Relaxed structures from a DFT study of Mg on Al's site at the threading edge (a-type) dislocation in AlN (P63mc)

They can include metastable forms and reference structures, such as a clean host or a free molecule. Learned potentials proposed many of the starting structures, and made any amorphous part.

The defect in the dipole's cell (Al339MgN340, charge -1), relaxed in r2SCAN:
680
Lattice="26.4386 0 -0.0002 1.6211 26.9622 -0.0001 0 0 9.9566" pbc="T T T"
Al 20.943 19.04 0.024
Al 23.454 19.007 0.033
N 8.981 9.061 1.825
N 18.917 0.213 1.897
N 22.188 0.185 1.897
N 15.618 0.35 1.899
N 25.482 0.266 1.897
N 2.368 0.421 1.897
N 12.296 0.541 1.9
N 5.695 0.586 1.899
N 8.995 0.649 1.901
N 20.567 2.835 1.895
N 23.809 2.847 1.895
N 0.642 2.94 1.897
N 17.32 2.908 1.897
N 3.958 3.102 1.899
N 14.03 3.064 1.9
N 7.322 3.301 1.903
N 10.677 3.281 1.902
N 19.005 5.522 1.894
N 22.189 5.486 1.892
N 25.382 5.53 1.894
N 15.799 5.637 1.899
N 2.169 5.653 1.899
N 12.524 5.845 1.907
N 5.464 5.869 1.908
N 8.982 6.246 1.934
N 20.658 8.186 1.884
N 23.726 8.186 1.884
N 17.611 8.283 1.885
N 26.781 8.285 1.885
N 3.336 8.476 1.882
N 14.624 8.466 1.883
N 11.751 8.74 1.861
N 6.207 8.762 1.859
N 19.208 10.949 1.875
N 22.192 10.878 1.873
N 25.179 10.943 1.875
N 1.683 11.14 1.879
N 16.27 11.143 1.879
N 4.587 11.386 1.874
N 13.367 11.377 1.875
N 7.484 11.627 1.861
N 10.477 11.622 1.861
N 20.716 13.597 1.858
N 23.668 13.589 1.858
N 17.808 13.819 1.874
N 26.58 13.804 1.873
N 3.052 14.042 1.877
N 14.898 14.046 1.877
N 5.982 14.247 1.874
N 11.972 14.246 1.874
N 8.979 14.316 1.872
N 22.192 16.211 1.861
N 19.335 16.477 1.854
N 25.051 16.452 1.854
N 1.51 16.703 1.876
N 16.435 16.719 1.876
N 4.459 16.891 1.878
N 13.49 16.899 1.878
N 7.464 16.989 1.878
N 10.489 16.992 1.878
N 23.49 19.134 1.889
N 20.903 19.153 1.885
N 26.301 19.349 1.866
N 18.075 19.376 1.865
N 2.836 19.522 1.879
N 15.102 19.544 1.879
N 5.889 19.634 1.883
N 12.057 19.646 1.882
N 8.975 19.678 1.883
N 23.938 21.845 1.892
N 20.388 21.87 1.887
N 27.316 22.047 1.891
N 17.031 22.091 1.891
N 4.151 22.209 1.89
N 13.781 22.247 1.891
N 7.373 22.304 1.89
N 10.574 22.319 1.891
N 22.167 24.481 1.899
N 25.496 24.548 1.899
N 18.838 24.598 1.899
N 2.397 24.716 1.895
N 15.513 24.793 1.896
N 5.704 24.873 1.895
N 12.232 24.929 1.896
N 8.975 24.955 1.895
Al 22.189 17.958 2.447
Al 22.187 20.664 2.384
Al 18.636 21.114 2.443
Al 25.705 21.077 2.444
Al 18.932 2.016 2.475
Al 22.188 1.986 2.475
Al 25.459 2.063 2.476
Al 2.328 2.214 2.477
Al 15.65 2.151 2.475
Al 12.325 2.348 2.476
Al 5.667 2.391 2.477
Al 8.997 2.465 2.476
Al 20.589 4.631 2.478
Al 23.793 4.642 2.478
Al 0.58 4.733 2.479
Al 17.379 4.704 2.478
Al 3.854 4.891 2.482
Al 14.127 4.858 2.481
Al 7.221 5.097 2.499
Al 10.786 5.073 2.504
Al 19.104 7.318 2.481
Al 22.191 7.282 2.48
Al 25.284 7.326 2.482
Al 1.911 7.445 2.485
Al 16.049 7.432 2.484
Al 4.903 7.635 2.487
Al 13.062 7.617 2.486
Al 7.72 7.94 2.495
Al 10.231 7.921 2.493
Al 20.681 9.979 2.479
Al 23.703 9.978 2.479
Al 17.684 10.08 2.48
Al 26.706 10.081 2.481
Al 3.216 10.276 2.48
Al 14.74 10.269 2.479
Al 6.115 10.537 2.477
Al 11.841 10.522 2.476
Al 8.979 10.762 2.475
Al 19.21 12.736 2.474
Al 22.19 12.66 2.473
Al 25.174 12.729 2.475
Al 1.663 12.939 2.477
Al 16.289 12.945 2.476
Al 4.576 13.175 2.478
Al 13.377 13.171 2.477
Al 7.496 13.38 2.48
Al 10.461 13.376 2.48
Al 20.699 15.365 2.467
Al 23.68 15.355 2.468
Al 17.821 15.617 2.471
Al 26.566 15.598 2.472
Al 3.036 15.837 2.477
Al 14.913 15.844 2.476
Al 5.984 16.023 2.479
Al 11.969 16.024 2.479
Al 8.977 16.089 2.479
Al 24.961 18.232 2.472
Al 19.422 18.264 2.469
Al 1.398 18.499 2.472
Al 16.542 18.519 2.471
Al 4.389 18.678 2.476
Al 13.555 18.687 2.476
Al 7.442 18.772 2.476
Al 10.509 18.775 2.476
Al 2.564 21.293 2.464
Al 15.359 21.319 2.464
Al 5.786 21.416 2.471
Al 12.158 21.43 2.471
Al 8.976 21.463 2.473
Al 23.841 23.635 2.46
Al 20.485 23.657 2.458
Al 27.204 23.828 2.467
Al 17.135 23.878 2.466
Al 4.083 23.993 2.47
Al 13.844 24.037 2.471
Al 7.355 24.093 2.472
Al 10.597 24.109 2.473
Al 22.168 26.293 2.47
Al 25.467 26.349 2.471
Al 18.868 26.401 2.47
Al 2.355 26.506 2.473
Al 15.546 26.592 2.472
Al 5.68 26.667 2.473
Al 12.248 26.73 2.473
Al 8.976 26.756 2.473
N 7.689 7.846 4.347
N 10.263 7.832 4.347
N 8.979 10.731 4.333
N 20.679 15.327 4.332
N 23.699 15.318 4.332
N 22.188 17.898 4.313
N 19.412 18.218 4.343
N 24.974 18.182 4.343
N 18.93 2.04 4.386
N 22.19 2.01 4.385
N 25.462 2.089 4.385
N 2.331 2.244 4.387
N 15.645 2.177 4.388
N 5.672 2.419 4.392
N 12.318 2.376 4.392
N 8.996 2.489 4.393
N 20.59 4.644 4.381
N 17.381 4.718 4.384
N 23.793 4.657 4.381
N 0.578 4.75 4.383
N 3.85 4.912 4.388
N 14.129 4.877 4.389
N 7.233 5.127 4.396
N 10.764 5.108 4.396
N 19.108 7.315 4.373
N 22.192 7.281 4.373
N 25.28 7.324 4.373
N 1.897 7.436 4.372
N 16.062 7.42 4.372
N 4.872 7.609 4.366
N 13.091 7.59 4.367
N 20.678 9.965 4.366
N 23.706 9.966 4.366
N 17.676 10.061 4.368
N 26.714 10.063 4.367
N 14.733 10.245 4.369
N 3.223 10.253 4.368
N 6.12 10.507 4.358
N 11.836 10.491 4.359
N 22.19 12.638 4.357
N 19.192 12.709 4.358
N 25.191 12.704 4.358
N 1.682 12.913 4.366
N 16.27 12.918 4.366
N 13.361 13.146 4.366
N 4.592 13.152 4.365
N 7.504 13.359 4.356
N 10.452 13.355 4.356
N 17.801 15.587 4.36
N 26.587 15.568 4.36
N 3.051 15.817 4.367
N 14.898 15.822 4.367
N 5.993 16.009 4.366
N 11.959 16.008 4.366
N 8.977 16.077 4.365
N 1.398 18.482 4.365
N 16.542 18.5 4.365
N 4.391 18.671 4.372
N 13.553 18.678 4.372
N 7.443 18.77 4.373
N 10.508 18.772 4.372
N 22.175 20.76 4.401
N 18.634 21.123 4.384
N 25.703 21.088 4.388
N 2.56 21.306 4.384
N 15.362 21.329 4.383
N 5.785 21.429 4.381
N 12.159 21.44 4.38
N 8.977 21.474 4.38
N 20.482 23.694 4.383
N 23.841 23.668 4.385
N 17.13 23.906 4.384
N 27.206 23.859 4.384
N 4.086 24.021 4.384
N 7.357 24.115 4.383
N 10.596 24.129 4.383
N 13.841 24.059 4.384
N 22.167 26.323 4.387
N 18.862 26.431 4.387
N 25.47 26.379 4.386
N 2.36 26.54 4.386
N 15.539 26.621 4.388
N 5.685 26.697 4.387
N 8.978 26.781 4.387
N 12.244 26.755 4.387
Al 5.448 5.877 4.941
Al 12.537 5.851 4.942
Al 8.979 6.302 4.864
Al 8.98 9.002 4.946
Al 18.915 0.233 4.961
Al 22.188 0.205 4.962
Al 25.482 0.291 4.962
Al 2.368 0.449 4.963
Al 15.617 0.372 4.961
Al 5.696 0.61 4.961
Al 12.295 0.563 4.961
Al 8.995 0.668 4.96
Al 17.321 2.926 4.962
Al 20.568 2.852 4.963
Al 23.809 2.866 4.963
Al 0.641 2.964 4.962
Al 3.956 3.127 4.96
Al 14.03 3.085 4.96
Al 7.322 3.325 4.954
Al 10.677 3.306 4.954
Al 19.01 5.532 4.963
Al 22.189 5.497 4.963
Al 25.377 5.543 4.962
Al 15.81 5.645 4.959
Al 2.157 5.665 4.958
Al 20.659 8.187 4.966
Al 23.725 8.187 4.966
Al 17.615 8.277 4.967
Al 26.777 8.28 4.967
Al 3.329 8.461 4.967
Al 14.632 8.45 4.967
Al 6.21 8.726 4.959
Al 11.749 8.705 4.959
Al 19.202 10.939 4.967
Al 22.192 10.872 4.966
Al 25.184 10.934 4.967
Al 1.691 11.123 4.967
Al 16.262 11.125 4.966
Al 4.597 11.364 4.966
Al 13.357 11.355 4.965
Al 7.494 11.599 4.964
Al 10.466 11.594 4.964
Al 20.708 13.585 4.968
Al 23.674 13.578 4.969
Al 17.798 13.799 4.963
Al 26.59 13.784 4.964
Al 3.063 14.022 4.966
Al 14.887 14.026 4.965
Al 5.993 14.229 4.967
Al 11.961 14.227 4.967
Al 8.979 14.302 4.966
Al 22.191 16.181 4.952
Al 19.338 16.445 4.964
Al 25.049 16.416 4.966
Al 1.51 16.685 4.965
Al 16.436 16.701 4.964
Al 4.462 16.878 4.969
Al 13.487 16.884 4.969
Al 7.465 16.981 4.969
Al 10.488 16.983 4.969
Al 23.458 19.012 4.985
Al 20.94 19.051 4.977
Al 18.115 19.35 4.974
Al 26.26 19.321 4.976
Al 2.815 19.513 4.971
Al 15.122 19.533 4.969
Al 5.882 19.633 4.969
Al 12.064 19.644 4.969
Al 8.976 19.679 4.968
Al 20.388 21.889 4.997
Al 23.923 21.858 4.99
Al 17.044 22.104 4.964
Al 27.301 22.063 4.966
Al 4.143 22.224 4.965
Al 7.372 22.317 4.965
Al 10.577 22.33 4.965
Al 13.789 22.258 4.964
Al 22.165 24.498 4.96
Al 18.84 24.615 4.962
Al 25.491 24.567 4.963
Al 2.393 24.741 4.963
Al 15.515 24.812 4.962
Al 5.703 24.895 4.963
Al 12.233 24.946 4.962
Al 8.976 24.974 4.963
N 11.751 8.74 6.839
N 6.207 8.762 6.837
N 8.981 9.061 6.803
N 7.484 11.627 6.839
N 10.477 11.622 6.839
N 20.703 13.572 6.842
N 23.682 13.564 6.842
N 22.193 16.091 6.765
N 19.344 16.483 6.847
N 25.045 16.455 6.847
N 23.535 19.229 6.795
N 20.863 19.253 6.791
N 18.915 0.218 6.876
N 22.189 0.189 6.875
N 25.484 0.269 6.875
N 2.368 0.421 6.875
N 15.616 0.354 6.877
N 12.296 0.542 6.878
N 5.695 0.586 6.877
N 8.995 0.649 6.879
N 20.567 2.836 6.873
N 23.81 2.848 6.873
N 0.643 2.941 6.875
N 17.319 2.909 6.875
N 3.959 3.102 6.877
N 14.029 3.065 6.878
N 7.322 3.301 6.881
N 10.677 3.281 6.881
N 19.004 5.522 6.872
N 22.189 5.486 6.87
N 25.382 5.53 6.872
N 15.798 5.637 6.877
N 2.17 5.653 6.877
N 12.524 5.846 6.886
N 5.464 5.869 6.886
N 8.982 6.245 6.912
N 20.657 8.184 6.862
N 23.727 8.184 6.862
N 17.61 8.281 6.863
N 26.782 8.282 6.863
N 3.337 8.475 6.86
N 14.623 8.466 6.861
N 19.204 10.941 6.853
N 22.192 10.871 6.851
N 25.183 10.935 6.853
N 1.684 11.139 6.858
N 16.269 11.143 6.858
N 4.587 11.385 6.852
N 13.367 11.377 6.853
N 17.806 13.819 6.853
N 26.582 13.804 6.852
N 3.054 14.041 6.855
N 14.896 14.045 6.855
N 5.983 14.247 6.852
N 11.972 14.246 6.852
N 8.979 14.316 6.85
N 1.512 16.7 6.853
N 16.434 16.717 6.853
N 4.46 16.891 6.857
N 13.489 16.898 6.856
N 7.464 16.989 6.857
N 10.489 16.992 6.857
N 26.319 19.347 6.851
N 18.058 19.378 6.851
N 2.84 19.52 6.858
N 15.099 19.543 6.858
N 5.891 19.634 6.861
N 12.056 19.646 6.861
N 8.975 19.678 6.861
N 20.361 21.915 6.876
N 23.946 21.882 6.88
N 27.314 22.047 6.871
N 17.029 22.093 6.871
N 4.15 22.208 6.869
N 13.78 22.247 6.869
N 7.373 22.304 6.869
N 10.574 22.319 6.869
N 22.165 24.494 6.877
N 18.833 24.612 6.877
N 25.499 24.558 6.877
N 2.396 24.717 6.874
N 15.512 24.795 6.874
N 5.704 24.872 6.873
N 12.232 24.929 6.874
N 8.975 24.955 6.874
Al 22.206 20.614 7.336
Al 22.19 12.653 7.448
Al 20.711 15.349 7.439
Al 23.669 15.339 7.441
Al 17.825 15.622 7.45
Mg 22.187 17.915 7.435
Al 19.451 18.297 7.425
Al 24.935 18.259 7.429
Al 18.648 21.115 7.414
Al 25.688 21.072 7.412
Al 2.561 21.292 7.441
Al 15.361 21.318 7.442
Al 5.786 21.416 7.449
Al 12.158 21.43 7.449
Al 20.479 23.679 7.44
Al 23.84 23.654 7.441
Al 27.201 23.828 7.444
Al 17.135 23.88 7.443
Al 4.082 23.993 7.449
Al 13.844 24.037 7.449
Al 22.167 26.301 7.447
Al 18.864 26.409 7.449
Al 25.469 26.355 7.449
Al 18.931 2.019 7.453
Al 22.188 1.989 7.453
Al 25.46 2.064 7.454
Al 2.328 2.214 7.455
Al 15.649 2.153 7.454
Al 12.325 2.349 7.455
Al 5.667 2.39 7.455
Al 8.997 2.465 7.455
Al 20.588 4.632 7.456
Al 23.793 4.642 7.456
Al 0.581 4.733 7.457
Al 17.378 4.705 7.457
Al 3.854 4.891 7.46
Al 14.127 4.859 7.46
Al 7.221 5.097 7.477
Al 10.786 5.073 7.482
Al 19.103 7.318 7.459
Al 22.192 7.281 7.458
Al 25.285 7.325 7.46
Al 1.912 7.444 7.463
Al 16.048 7.431 7.462
Al 4.903 7.635 7.465
Al 13.061 7.617 7.465
Al 7.72 7.939 7.474
Al 10.231 7.921 7.471
Al 20.68 9.976 7.456
Al 23.704 9.976 7.456
Al 17.681 10.077 7.459
Al 26.709 10.077 7.459
Al 3.217 10.276 7.458
Al 14.74 10.269 7.458
Al 6.115 10.537 7.455
Al 11.841 10.521 7.455
Al 8.979 10.761 7.454
Al 19.201 12.726 7.455
Al 25.183 12.719 7.455
Al 1.665 12.94 7.455
Al 16.287 12.946 7.454
Al 4.577 13.175 7.456
Al 13.376 13.171 7.455
Al 7.496 13.38 7.458
Al 10.461 13.376 7.458
Al 26.563 15.602 7.451
Al 3.037 15.836 7.455
Al 14.913 15.843 7.454
Al 5.984 16.023 7.457
Al 11.968 16.024 7.457
Al 8.977 16.088 7.458
Al 1.402 18.494 7.453
Al 16.539 18.515 7.452
Al 4.391 18.677 7.454
Al 13.553 18.687 7.454
Al 7.442 18.772 7.455
Al 10.509 18.775 7.455
Al 8.976 21.463 7.451
Al 7.355 24.093 7.451
Al 10.597 24.109 7.451
Al 2.355 26.507 7.451
Al 15.546 26.593 7.45
Al 5.68 26.666 7.451
Al 12.248 26.73 7.451
Al 8.976 26.756 7.452
N 4.872 7.609 9.344
N 13.091 7.59 9.345
N 7.689 7.846 9.325
N 10.263 7.832 9.325
N 20.677 9.964 9.345
N 23.706 9.965 9.345
N 17.675 10.06 9.347
N 26.714 10.062 9.346
N 14.733 10.246 9.347
N 3.223 10.253 9.347
N 6.12 10.507 9.336
N 11.836 10.491 9.337
N 8.979 10.731 9.312
N 22.19 12.634 9.333
N 19.19 12.708 9.34
N 25.194 12.702 9.34
N 1.682 12.915 9.345
N 16.27 12.92 9.345
N 13.361 13.146 9.344
N 4.592 13.152 9.344
N 7.504 13.359 9.334
N 10.452 13.355 9.335
N 20.69 15.328 9.323
N 23.687 15.319 9.323
N 17.803 15.59 9.337
N 26.584 15.571 9.337
N 3.05 15.816 9.346
N 14.899 15.822 9.346
N 5.993 16.009 9.344
N 11.959 16.008 9.344
N 8.977 16.077 9.343
N 19.422 18.236 9.313
N 24.964 18.201 9.314
N 1.399 18.48 9.347
N 16.54 18.498 9.346
N 18.929 2.041 9.364
N 22.19 2.011 9.363
N 25.463 2.09 9.363
N 2.331 2.244 9.365
N 15.645 2.178 9.366
N 5.672 2.419 9.37
N 12.318 2.376 9.371
N 8.996 2.489 9.371
N 20.59 4.645 9.36
N 17.381 4.719 9.362
N 23.793 4.657 9.359
N 0.578 4.751 9.361
N 3.85 4.912 9.367
N 14.129 4.877 9.367
N 7.233 5.127 9.374
N 10.764 5.108 9.374
N 19.108 7.314 9.351
N 22.192 7.281 9.351
N 25.281 7.324 9.351
N 1.898 7.436 9.35
N 16.062 7.42 9.351
N 22.188 17.892 9.422
N 4.391 18.671 9.351
N 13.553 18.678 9.35
N 7.443 18.77 9.351
N 10.508 18.772 9.351
N 22.181 20.741 9.402
N 18.636 21.127 9.363
N 25.7 21.092 9.364
N 2.559 21.306 9.362
N 15.363 21.329 9.361
N 5.785 21.429 9.359
N 12.159 21.44 9.359
N 8.977 21.474 9.358
N 20.483 23.702 9.367
N 23.84 23.676 9.368
N 17.13 23.908 9.362
N 27.206 23.861 9.362
N 4.086 24.021 9.362
N 7.357 24.115 9.362
N 10.596 24.129 9.361
N 13.841 24.059 9.362
N 22.167 26.326 9.367
N 18.862 26.433 9.367
N 25.471 26.381 9.366
N 2.36 26.54 9.364
N 15.539 26.622 9.366
N 5.685 26.697 9.365
N 8.978 26.781 9.365
N 12.244 26.755 9.366
Al 8.979 6.302 9.843
Al 18.915 0.234 9.94
Al 22.188 0.206 9.94
Al 25.482 0.292 9.94
Al 2.368 0.449 9.941
Al 15.616 0.373 9.94
Al 5.696 0.61 9.94
Al 12.295 0.563 9.939
Al 8.995 0.668 9.939
Al 17.321 2.927 9.941
Al 20.568 2.852 9.941
Al 23.81 2.866 9.941
Al 0.641 2.964 9.941
Al 3.956 3.127 9.939
Al 14.03 3.085 9.939
Al 7.322 3.325 9.933
Al 10.676 3.306 9.932
Al 19.01 5.532 9.941
Al 22.189 5.497 9.942
Al 25.377 5.543 9.941
Al 15.81 5.645 9.937
Al 2.157 5.665 9.937
Al 5.448 5.877 9.92
Al 12.537 5.851 9.92
Al 20.659 8.186 9.944
Al 23.725 8.187 9.944
Al 17.615 8.277 9.945
Al 26.777 8.28 9.945
Al 3.329 8.461 9.945
Al 14.632 8.45 9.945
Al 6.21 8.726 9.937
Al 11.748 8.705 9.937
Al 8.98 9.002 9.924
Al 19.202 10.938 9.946
Al 22.192 10.87 9.944
Al 25.185 10.933 9.946
Al 1.691 11.124 9.945
Al 16.262 11.126 9.944
Al 4.597 11.364 9.944
Al 13.357 11.355 9.944
Al 7.494 11.599 9.943
Al 10.466 11.594 9.943
Al 20.709 13.582 9.938
Al 23.674 13.575 9.939
Al 17.798 13.801 9.94
Al 26.589 13.787 9.942
Al 3.064 14.022 9.945
Al 14.887 14.025 9.944
Al 5.994 14.229 9.946
Al 11.961 14.227 9.946
Al 8.979 14.302 9.945
Al 25.044 16.426 9.928
Al 19.343 16.454 9.925
Al 1.509 16.684 9.944
Al 16.436 16.7 9.943
Al 4.461 16.878 9.947
Al 13.488 16.884 9.947
Al 7.465 16.981 9.947
Al 10.488 16.983 9.947
Al 26.262 19.326 9.941
Al 18.113 19.353 9.939
Al 2.816 19.513 9.948
Al 15.121 19.533 9.947
Al 5.883 19.633 9.948
Al 12.064 19.644 9.947
Al 8.976 19.679 9.947
Al 20.393 21.891 9.949
Al 23.922 21.862 9.949
Al 17.045 22.105 9.939
Al 27.3 22.065 9.939
Al 4.142 22.224 9.943
Al 7.371 22.317 9.943
Al 10.577 22.33 9.943
Al 13.789 22.258 9.942
Al 22.165 24.502 9.94
Al 18.839 24.617 9.941
Al 25.493 24.569 9.941
Al 2.393 24.742 9.941
Al 15.515 24.812 9.94
Al 5.703 24.895 9.942
Al 12.233 24.946 9.941
Al 8.976 24.974 9.941
Al 22.191 16.189 9.955
